Relaxed surfaces of BaBi2S4 (P-6)

Miller indices refer to the conventional cell with roughly a = 21.9 Å, c = 4.2 Å. A slab's termination, or an adsorbate's site, needn't be the most stable one. Unless it was free, the lattice is the bulk crystal's, which may come from another functional.

A (0001) slab (27 Ba, 54 Bi and 108 S atoms), relaxed in r2SCAN+rVV10 with the first 95 atoms held:
189
Lattice="21.7571 0 0 -10.8786 18.8422 0 0 0 28.2109" pbc="T T F"
Ba 0 0 12.037
Bi 15.294 0.175 12.037
S 9.373 0.335 12.037
S 18.268 0.34 12.037
S 5.612 1.222 12.037
S 2.039 2.852 12.037
S 11.868 3.974 12.037
Bi 14.406 4.2 12.037
S 17.893 4.249 12.037
Bi 7.313 4.266 12.037
Ba -0.646 4.756 12.037
Bi 3.383 5.51 12.037
S 8.386 6.577 12.037
S 16.781 7.949 12.037
S 4.017 8.12 12.037
S 12.382 8.291 12.037
Bi -2.258 8.964 12.037
S 0.407 9.336 12.037
Bi 10.917 10.375 12.037
S 6.482 10.558 12.037
S -5.855 11.303 12.037
Bi 4.245 12.405 12.037
Ba 0 12.561 12.037
Bi 13.959 13.158 12.037
S 9.131 13.371 12.037
S -2.996 13.822 12.037
S 2.59 14.526 12.037
S 12.329 15.651 12.037
Ba 7.083 15.905 12.037
Bi -1.986 16.316 12.037
Ba -6.437 17.024 12.037
S 1.838 18.262 12.037
Bi 7.542 0.774 14.105
Ba 11.539 1.599 14.105
Bi 3.584 1.984 14.105
S 14.787 2.073 14.105
Bi 18.247 2.112 14.105
S -0.968 2.348 14.105
S 8.862 3.436 14.105
S 5.281 5 14.105
S 1.539 5.995 14.105
S 14.35 5.957 14.105
Bi 17.316 6.144 14.105
Ba 10.879 6.281 14.105
S -1.891 6.999 14.105
Ba 6.494 8.05 14.105
Bi 2.082 8.771 14.105
Ba 14.603 9.194 14.105
S 9.423 9.449 14.105
S -2.127 10.89 14.105
S 2.511 11.555 14.105
S 12.568 11.769 14.105
Bi 7.778 11.924 14.105
Bi -4.323 12.654 14.105
S 5.763 13.705 14.105
S -6.456 14.512 14.105
Bi 10.805 14.747 14.105
S -0.384 15.239 14.105
Bi 2.241 16.259 14.105
S 9.329 16.83 14.105
S -3.872 16.98 14.105
S 4.918 17.178 14.105
S -8.361 18.507 14.105
Ba 0 0 16.174
Bi 15.294 0.175 16.174
S 9.373 0.335 16.174
S 18.268 0.34 16.174
S 5.612 1.222 16.174
S 2.039 2.852 16.174
S 11.868 3.974 16.174
Bi 14.406 4.2 16.174
S 17.893 4.249 16.174
Bi 7.313 4.266 16.174
Ba -0.646 4.756 16.174
Bi 3.383 5.51 16.174
S 8.386 6.577 16.174
S 16.781 7.949 16.174
S 4.017 8.12 16.174
S 12.382 8.291 16.174
Bi -2.258 8.964 16.174
S 0.407 9.336 16.174
Bi 10.917 10.375 16.174
S 6.482 10.558 16.174
S -5.855 11.303 16.174
Bi 4.245 12.405 16.174
Ba 0 12.561 16.174
Bi 13.959 13.158 16.174
S 9.131 13.371 16.174
S -2.996 13.822 16.174
S 2.59 14.526 16.174
S 12.329 15.651 16.174
Ba 7.083 15.905 16.174
Bi -1.986 16.316 16.174
Ba -6.437 17.024 16.174
S 1.838 18.262 16.174
S 18.614 0.24 7.424
S 1.781 2.602 7.465
S 12.28 15.946 7.502
S 11.776 4.068 7.748
Ba -10.855 18.817 7.898
Bi 14.838 0.184 8.019
S 5.395 1.099 8.043
S 18.049 4.132 8.046
Bi 14.2 4.206 7.982
Ba -0.597 4.538 8.003
S -5.8 11.146 8.046
S 9.136 13.61 8.034
Ba 7.231 16.021 8.005
Ba -6.59 17.075 8.037
S 1.584 18.275 8.044
S 4.167 8.285 8.079
Bi 3.634 5.808 8.193
Bi 14.085 12.864 8.186
Bi 18.306 1.786 9.463
Bi 3.312 2.068 9.483
Bi 11.001 14.931 9.509
S 14.585 2.172 9.727
S 4.906 17.388 9.731
Ba 11.215 1.772 9.844
S 1.631 5.934 9.837
S 14.224 5.986 9.803
S -0.983 2.248 9.947
Bi 7.942 12.289 9.944
S -6.524 14.463 9.864
Bi 7.145 0.741 9.954
S 8.757 3.61 9.981
S 5.312 5.163 9.981
Bi 17.65 5.869 9.983
Ba 10.77 6.19 9.978
S -1.758 6.842 9.992
Ba 6.671 8.21 10.012
Ba 14.64 9.152 10.011
S 9.553 9.392 9.977
S 12.663 11.702 9.954
S 5.861 13.864 10.014
S 9.394 16.887 9.954
S -4.031 16.996 10.029
S -8.438 18.544 9.962
Bi 2.341 9.005 10.099
S -2.226 10.779 10.056
S 2.655 11.521 10.07
Bi -4.226 12.332 10.1
S -0.421 15.372 10.066
Bi 1.91 16.339 10.116
Bi 3.661 1.818 17.949
S 14.84 2.113 17.97
Bi 18.306 2.266 17.952
Bi 10.626 14.758 17.952
S 1.562 5.981 18.094
S -6.447 14.503 18.076
S 4.908 17.159 18.082
Ba 11.848 1.617 18.212
S -1.023 2.381 18.151
S 9.042 3.454 18.216
S 14.315 5.969 18.204
S -1.882 7.097 18.19
S 9.365 9.37 18.178
S -2.093 10.906 18.203
S 2.472 11.582 18.194
Bi -4.429 12.899 18.212
S -0.391 15.163 18.19
Bi 2.525 16.216 18.226
S 9.305 16.778 18.174
S -8.309 18.504 18.17
Bi 7.986 0.729 18.348
Ba 10.902 6.387 18.329
Bi 16.944 6.389 18.321
Bi 1.868 8.54 18.256
Ba 14.436 9.22 18.339
Bi 7.524 11.647 18.321
S 5.665 13.675 18.272
S -3.772 16.948 18.286
S 5.457 4.903 18.368
Ba 6.478 7.859 18.355
S 12.43 11.665 18.353
Bi -2.129 8.925 19.924
S 9.808 0.117 19.955
Bi 7.35 4.298 20.03
S 16.823 8.307 19.972
S 6.136 10.413 20.002
Bi 10.931 10.372 20.03
Bi 4.087 12.545 19.977
Bi -2.015 16.099 19.974
Ba -0.021 12.495 20.129
S 8.418 6.459 20.373
S 12.261 8.374 20.403
S 0.486 9.366 20.377
S -3 13.733 20.38
S 2.487 14.571 20.374

A (0001) slab (27 Ba, 54 Bi and 108 S atoms), relaxed in r2SCAN+rVV10 with the first 63 atoms held:
189
Lattice="21.7571 0 0 -10.8786 18.8422 0 0 0 26.1424" pbc="T T F"
Bi 7.542 0.774 12.037
Ba 11.539 1.599 12.037
Bi 3.584 1.984 12.037
S 14.787 2.073 12.037
Bi 18.247 2.112 12.037
S -0.968 2.348 12.037
S 8.862 3.436 12.037
S 5.281 5 12.037
S 1.539 5.995 12.037
S 14.35 5.957 12.037
Bi 17.316 6.144 12.037
Ba 10.879 6.281 12.037
S -1.891 6.999 12.037
Ba 6.494 8.05 12.037
Bi 2.082 8.771 12.037
Ba 14.603 9.194 12.037
S 9.423 9.449 12.037
S -2.127 10.89 12.037
S 2.511 11.555 12.037
S 12.568 11.769 12.037
Bi 7.778 11.924 12.037
Bi -4.323 12.654 12.037
S 5.763 13.705 12.037
S -6.456 14.512 12.037
Bi 10.805 14.747 12.037
S -0.384 15.239 12.037
Bi 2.241 16.259 12.037
S 9.329 16.83 12.037
S -3.872 16.98 12.037
S 4.918 17.178 12.037
S -8.361 18.507 12.037
Ba 0 0 14.105
Bi 15.294 0.175 14.105
S 9.373 0.335 14.105
S 18.268 0.34 14.105
S 5.612 1.222 14.105
S 2.039 2.852 14.105
S 11.868 3.974 14.105
Bi 14.406 4.2 14.105
S 17.893 4.249 14.105
Bi 7.313 4.266 14.105
Ba -0.646 4.756 14.105
Bi 3.383 5.51 14.105
S 8.386 6.577 14.105
S 16.781 7.949 14.105
S 4.017 8.12 14.105
S 12.382 8.291 14.105
Bi -2.258 8.964 14.105
S 0.407 9.336 14.105
Bi 10.917 10.375 14.105
S 6.482 10.558 14.105
S -5.855 11.303 14.105
Bi 4.245 12.405 14.105
Ba 0 12.561 14.105
Bi 13.959 13.158 14.105
S 9.131 13.371 14.105
S -2.996 13.822 14.105
S 2.59 14.526 14.105
S 12.329 15.651 14.105
Ba 7.083 15.905 14.105
Bi -1.986 16.316 14.105
Ba -6.437 17.024 14.105
S 1.838 18.262 14.105
S 9.045 3.735 7.371
S 14.001 5.966 7.371
S 9.591 9.142 7.371
Ba 11.531 1.864 7.817
S -0.994 2.353 7.842
Ba 6.727 7.924 7.817
Ba 14.377 9.054 7.817
S 9.338 16.805 7.842
S -8.344 18.527 7.842
Bi 7.43 0.614 7.927
Bi 3.534 1.898 7.944
Bi 18.347 2.112 7.944
Bi 17.51 6.128 7.927
Ba 10.879 6.281 7.871
S -1.926 7.059 7.925
Bi 7.695 12.101 7.927
S 5.729 13.644 7.925
Bi 10.755 14.833 7.944
S -3.802 16.981 7.925
S 14.63 2.175 7.959
S 5.447 5.085 7.959
S 1.66 6.034 7.951
S -2.216 10.916 7.952
S 2.533 11.465 7.952
S 12.559 11.583 7.959
S -6.483 14.387 7.951
S -0.317 15.304 7.952
S 4.823 17.263 7.951
Bi 1.917 8.75 8.073
Bi -4.26 12.807 8.073
Bi 2.343 16.128 8.073
Bi 7.527 4.227 9.443
Bi 14.333 4.405 9.443
Bi 10.776 10.21 9.443
S 9.315 0.561 9.65
S 5.562 1.279 9.649
S 17.868 4.177 9.649
S 16.614 7.786 9.65
S 6.707 10.495 9.65
S 9.206 13.386 9.649
Bi 15.212 0.234 9.718
Bi 3.475 5.552 9.718
S 3.973 8.338 9.663
Bi -2.392 9.091 9.735
S -5.644 11.232 9.663
Bi 4.202 12.226 9.735
Ba 0 12.561 9.66
Bi 13.949 13.057 9.718
Bi -1.81 16.368 9.735
S 1.671 18.114 9.663
Ba 0 0 9.784
S 18.169 0.403 9.849
S 2.143 2.906 9.849
Ba -0.577 4.817 9.773
S 12.324 15.533 9.849
Ba 6.996 15.934 9.773
Ba -6.418 16.934 9.773
S 11.837 4.009 9.903
S 8.432 6.587 9.903
S 12.367 8.247 9.903
S 0.309 9.269 10.013
S -3.006 13.94 10.013
S 2.696 14.476 10.013
S -0.94 2.305 16.216
S -2.194 10.905 16.236
S 2.532 11.49 16.236
S -0.338 15.29 16.236
S 9.352 16.876 16.216
S -8.413 18.504 16.216
Ba 11.492 1.561 16.35
S 8.748 3.37 16.336
S 14.465 5.891 16.336
Ba 6.484 8.109 16.35
Ba 14.659 9.172 16.35
S 9.423 9.582 16.336
Bi 7.434 0.737 16.366
Bi 17.401 6.07 16.366
Ba 10.879 6.281 16.383
S -1.704 7.051 16.367
Bi 7.8 12.035 16.366
S 5.624 13.841 16.367
S -3.92 16.793 16.367
S 14.819 2.131 16.522
S 5.315 4.943 16.522
S 1.586 5.859 16.495
Bi 1.946 8.779 16.508
S 12.502 11.768 16.522
Bi -4.249 12.767 16.508
S -6.597 14.539 16.495
Bi 2.303 16.138 16.508
S 5.011 17.286 16.495
Bi 18.307 1.947 16.635
Bi 3.412 2.015 16.635
Bi 10.917 14.88 16.635
Bi -2.303 8.965 18.024
Bi 4.266 12.365 18.024
Bi -1.963 16.354 18.024
S 9.306 0.164 18.09
S 16.962 7.977 18.09
S 6.368 10.701 18.09
Ba 0 0 18.218
Bi 15.122 0.167 18.233
S 5.474 1.126 18.162
Bi 14.316 4.186 18.239
S 18.045 4.177 18.162
Bi 7.346 4.351 18.239
Bi 3.462 5.663 18.233
Bi 10.974 10.305 18.239
Ba 0 12.561 18.182
Bi 14.052 13.012 18.233
S 9.117 13.539 18.162
S 11.899 3.959 18.348
Ba -0.619 4.467 18.281
S 8.358 6.558 18.348
S 3.954 8.123 18.275
S 12.379 8.325 18.348
S -5.821 11.357 18.275
Ba 7.319 16.073 18.281
Ba -6.7 17.145 18.281
S 1.867 18.205 18.275
S 0.423 9.444 18.519
S -2.911 13.753 18.519
S 2.488 14.487 18.519
S 18.591 0.321 18.675
S 1.861 2.582 18.675
S 12.184 15.94 18.675

A (10-10) slab (9 Ba, 18 Bi and 36 S atoms), relaxed in r2SCAN+rVV10 with the first 35 atoms held:
63
Lattice="4.137 0 0 0 21.7571 0 0 0 34.058" pbc="T T F"
S 2.068 16.839 12.417
S 2.068 3.872 12.614
Ba 0 6.437 12.571
S 2.068 12.428 12.765
Bi 0 1.986 13.278
Bi 2.068 19.516 13.335
Ba 0 14.674 13.689
S 0 9.428 13.944
S 2.068 0.384 14.355
Bi 2.068 10.952 14.848
S 2.068 6.456 15.082
S 0 19.167 15.068
S 0 2.996 15.772
S 2.068 15.994 15.889
S 0 12.626 16.223
Bi 0 7.798 16.436
Bi 2.068 4.323 16.941
Ba 0 0 17.033
Bi 0 17.512 17.19
Bi 2.068 13.979 17.67
S 2.068 9.189 17.825
S 2.068 19.246 18.039
S 0 5.855 18.291
S 2.068 2.127 18.704
S 0 15.275 19.036
Bi 0 10.841 19.219
S 2.068 12.334 20.145
S 0 21.351 20.258
Ba 2.068 7.154 20.4
Bi 0 2.258 20.63
Bi 2.068 19.675 20.823
S 0 9.375 21.303
Ba 2.068 15.264 21.545
S 0 17.74 21.475
S 0 4.976 21.645
S 0 9.042 8.012
S 2.068 11.795 8.631
Bi 2.068 7.58 8.716
Bi 2.068 14.189 8.67
S 2.068 18.133 8.728
Ba 2.068 21.099 9.501
S 0 5.315 9.641
Bi 2.068 3.575 10.01
S 0 1.551 10.24
S 0 14.532 10.32
Bi 0 17.473 10.427
Ba 0 10.811 10.802
S 2.068 8.331 11.15
S 0 20.034 11.425
S 2.068 1.845 22.493
S 0 13.389 22.992
Ba 2.068 10.927 23.318
Bi 2.068 4.331 23.611
S 2.068 20.177 23.694
S 2.068 7.284 23.766
Bi 0 18.127 24.046
Ba 0 0.635 24.337
S 2.068 16.424 24.49
S 0 3.553 25.266
Bi 0 7.583 25.422
Bi 0 14.15 25.422
S 0 9.975 25.504
S 2.068 12.696 26.133

A (11-20) slab (9 Ba, 18 Bi and 36 S atoms), relaxed in r2SCAN+rVV10 with the first 21 atoms held:
63
Lattice="4.137 0 0 0 37.6844 0 0 0 26.3474" pbc="T T F"
S 2.068 11.843 11.275
S 0 24.313 11.419
S 2.068 20.855 11.617
S 2.068 28.235 11.711
S 0 37.35 11.66
S 2.068 16.494 12.198
Ba 0 14.086 12.521
S 2.068 3.603 12.783
Bi 2.068 22.938 13.093
Ba 0 6.281 13.167
Ba 0 18.842 13.167
Bi 0 27.309 13.205
Ba 2.068 31.404 13.167
S 0 9.506 13.573
Ba 2.068 36.086 13.827
S 0 33.711 14.156
S 0 22.034 14.617
S 2.068 12.848 14.705
S 0 29.393 14.67
S 2.068 25.915 14.856
S 0 0.581 15.005
S 0 36.105 8.047
S 2.068 23.538 8.051
S 0 10.728 8.278
S 0 27.03 8.517
Bi 2.068 12.561 8.73
Ba 2.068 29.222 8.989
Bi 2.068 6.475 9.05
S 2.068 1.955 9.296
S 0 14.408 9.411
Ba 0 21.801 9.455
Bi 0 33.525 9.499
Bi 2.068 36.962 9.558
Bi 2.068 16.778 9.674
S 0 18.476 9.7
Bi 2.068 25.437 9.661
S 0 5.143 9.894
S 0 31.131 10.509
Bi 0 9.991 10.94
S 2.068 34.243 10.985
Bi 0 2.274 11.113
S 2.068 7.9 11.138
Bi 2.068 10.317 15.332
Bi 2.068 2.544 15.438
S 0 15.95 15.359
S 2.068 7.306 15.692
S 2.068 19.094 15.8
S 0 4.41 15.872
Bi 0 24.801 16.628
S 2.068 31.698 16.629
Bi 0 33.399 16.678
Bi 0 13.242 16.843
Bi 2.068 16.704 16.825
Ba 2.068 28.435 16.835
S 2.068 35.696 16.93
Bi 0 6.605 17.114
S 0 10.564 17.221
Ba 0 21.021 17.326
Bi 0 37.566 17.541
S 2.068 23.209 17.783
S 2.068 1.707 17.986
S 0 26.696 18.24
S 2.068 14.146 18.32

A (21-30) slab (18 Ba, 36 Bi and 72 S atoms), relaxed in r2SCAN+rVV10 with the first 51 atoms held:
126
Lattice="4.137 0 0 0 57.5639 0 0 0 30.0318" pbc="T T F"
S 0 5.805 12.284
S 0 33.073 12.356
S 2.068 56.845 12.371
Ba 0 20.559 12.486
Bi 2.068 38.932 12.624
S 2.068 41.621 12.597
S 2.068 8.737 12.768
S 2.068 30.057 12.832
Bi 2.068 11.552 12.873
S 2.068 14.381 12.864
Bi 2.068 45.955 12.971
Bi 0 1.05 13.228
Bi 2.068 24.594 13.188
S 0 50.698 13.219
S 2.068 36.068 13.417
S 0 17.373 13.949
S 2.068 2.761 14.069
Bi 0 28.866 14.123
S 0 44.557 14.053
Bi 2.068 52.37 14.085
Bi 0 7.575 14.31
S 0 23.419 14.514
S 0 39.017 14.505
Bi 0 41.917 14.574
Bi 0 14.509 14.767
S 0 11.826 14.897
Ba 2.068 32.894 14.86
S 2.068 20.412 15.022
S 0 54.122 15.01
S 2.068 27.185 15.482
S 2.068 47.272 15.461
S 2.068 6.011 15.555
Bi 2.068 17.933 15.63
Bi 0 49.188 15.696
Bi 2.068 56.154 15.762
S 0 30.636 15.956
S 0 0.326 16.117
S 0 34.972 16.267
Ba 0 3.602 16.435
Ba 2.068 37.366 16.393
S 2.068 42.672 16.351
S 2.068 51.048 16.428
Bi 0 25.558 16.585
S 2.068 14.651 16.727
S 0 8.966 16.856
Ba 0 21.505 17.192
Ba 0 45.229 17.234
Ba 2.068 11.427 17.341
S 2.068 23.975 17.647
S 0 18.298 17.766
Bi 2.068 7.38 17.871
S 2.068 40.938 8.234
S 2.068 48.331 8.25
S 2.068 26.242 8.449
S 0 49.21 8.372
S 2.068 10.268 8.508
Bi 0 12.11 8.616
Bi 2.068 19.318 8.681
Bi 2.068 38.523 8.858
S 0 20.911 9.047
S 2.068 14.147 9.07
S 0 55.68 9.125
S 2.068 5.922 9.192
Ba 2.068 0.327 9.479
Ba 0 24.336 9.508
S 0 29.601 9.549
Bi 0 46.446 9.455
S 2.068 35.163 9.73
Ba 0 8.155 10.034
Ba 0 42.09 10.15
S 2.068 44.765 10.245
Bi 2.068 27.909 10.336
Ba 2.068 31.908 10.329
S 0 38.757 10.522
S 0 2.227 10.767
Ba 0 15.621 10.789
Ba 2.068 50.04 10.847
S 2.068 18.313 10.931
S 0 11.488 11.148
Bi 2.068 4.435 11.232
S 2.068 53.08 11.283
S 2.068 22.71 11.396
Bi 0 35.463 11.548
Bi 0 54.904 11.48
S 0 47.648 11.686
S 0 26.242 11.928
Ba 2.068 29.421 18.05
S 0 39.396 18.076
Ba 0 53.071 18.055
S 0 48.295 18.243
S 2.068 55.417 18.214
S 2.068 2.187 18.36
S 2.068 32.701 18.561
Bi 0 15.197 18.676
S 0 26.959 18.841
S 0 5.677 18.87
Bi 0 34.482 18.921
Bi 2.068 41.306 18.987
Ba 0 0.064 19.345
S 0 12.663 19.328
S 2.068 36.469 19.401
S 0 43.007 19.624
S 2.068 45.839 19.741
S 2.068 21.13 19.868
Bi 2.068 25.291 19.942
Bi 2.068 18.277 19.97
Bi 2.068 48.582 20.109
S 2.068 9.733 20.253
S 0 30.239 20.291
Bi 2.068 3.756 20.361
Bi 0 38.231 20.385
S 2.068 51.568 20.363
S 2.068 15.551 20.5
Bi 2.068 31.962 21.093
S 0 54.708 21.1
S 0 23.994 21.167
S 2.068 39.882 21.237
Bi 0 45.341 21.259
S 0 2.457 21.477
Ba 2.068 12.572 21.489
Bi 0 21.332 21.468
S 0 33.83 21.534
S 0 18.506 21.701
Bi 0 9.382 21.86
S 0 47.965 21.897
Bi 0 52.484 21.884

A (21-30) slab (18 Ba, 36 Bi and 72 S atoms), relaxed in r2SCAN+rVV10 with the first 51 atoms held:
126
Lattice="4.137 0 0 0 57.5639 0 0 0 30.0318" pbc="T T F"
S 0 5.805 12.284
S 0 33.073 12.356
S 2.068 56.845 12.371
Ba 0 20.559 12.486
Bi 2.068 38.932 12.624
S 2.068 41.621 12.597
S 2.068 8.737 12.768
S 2.068 30.057 12.832
Bi 2.068 11.552 12.873
S 2.068 14.381 12.864
Bi 2.068 45.955 12.971
Bi 0 1.05 13.228
Bi 2.068 24.594 13.188
S 0 50.698 13.219
S 2.068 36.068 13.417
S 0 17.373 13.949
S 2.068 2.761 14.069
Bi 0 28.866 14.123
S 0 44.557 14.053
Bi 2.068 52.37 14.085
Bi 0 7.575 14.31
S 0 23.419 14.514
S 0 39.017 14.505
Bi 0 41.917 14.574
Bi 0 14.509 14.767
S 0 11.826 14.897
Ba 2.068 32.894 14.86
S 2.068 20.412 15.022
S 0 54.122 15.01
S 2.068 27.185 15.482
S 2.068 47.272 15.461
S 2.068 6.011 15.555
Bi 2.068 17.933 15.63
Bi 0 49.188 15.696
Bi 2.068 56.154 15.762
S 0 30.636 15.956
S 0 0.326 16.117
S 0 34.972 16.267
Ba 0 3.602 16.435
Ba 2.068 37.366 16.393
S 2.068 42.672 16.351
S 2.068 51.048 16.428
Bi 0 25.558 16.585
S 2.068 14.651 16.727
S 0 8.966 16.856
Ba 0 21.505 17.192
Ba 0 45.229 17.234
Ba 2.068 11.427 17.341
S 2.068 23.975 17.647
S 0 18.298 17.766
Bi 2.068 7.38 17.871
S 2.068 40.776 8.275
S 2.068 48.294 8.272
S 0 49.171 8.384
S 2.068 10.272 8.509
S 2.068 26.246 8.452
Bi 0 12.115 8.612
Bi 2.068 19.313 8.684
Bi 2.068 38.327 8.855
S 0 20.908 9.036
S 2.068 14.15 9.059
S 0 55.677 9.127
S 2.068 5.93 9.193
Ba 2.068 0.327 9.48
Ba 0 24.332 9.507
Bi 0 46.438 9.459
S 0 29.614 9.554
S 2.068 35.234 9.69
Ba 0 8.151 10.032
Ba 0 42.047 10.122
Bi 2.068 27.917 10.335
Ba 2.068 31.923 10.331
S 2.068 44.722 10.271
S 0 38.674 10.531
S 0 2.228 10.765
Ba 0 15.621 10.78
Ba 2.068 50.03 10.842
S 2.068 18.316 10.942
Bi 2.068 4.438 11.227
S 0 11.507 11.15
S 2.068 53.074 11.285
S 2.068 22.714 11.398
Bi 0 54.903 11.483
Bi 0 35.48 11.564
S 0 47.638 11.694
S 0 26.238 11.929
Ba 2.068 29.432 18.055
S 0 39.427 18.095
Ba 0 53.071 18.059
S 2.068 55.419 18.213
S 0 48.296 18.26
S 2.068 2.185 18.364
S 2.068 32.703 18.568
Bi 0 15.177 18.674
S 0 5.671 18.867
S 0 26.945 18.857
Bi 0 34.479 18.927
Bi 2.068 41.301 19.008
Ba 0 0.06 19.345
S 0 12.659 19.33
S 2.068 36.523 19.404
S 0 43.039 19.632
S 2.068 45.839 19.751
S 2.068 21.117 19.867
Bi 2.068 25.294 19.934
Bi 2.068 18.253 19.961
Bi 2.068 48.579 20.121
S 2.068 9.734 20.255
S 0 30.2 20.306
Bi 2.068 3.751 20.364
Bi 0 38.233 20.401
S 2.068 51.542 20.352
S 2.068 15.545 20.508
Bi 2.068 31.941 21.102
S 0 54.666 21.081
S 0 23.966 21.156
S 2.068 39.919 21.254
Bi 0 45.313 21.284
S 0 2.448 21.481
Ba 2.068 12.553 21.5
Bi 0 21.327 21.49
S 0 33.774 21.563
S 0 18.512 21.692
Bi 0 9.383 21.856
S 0 47.94 21.909
Bi 0 52.443 21.877
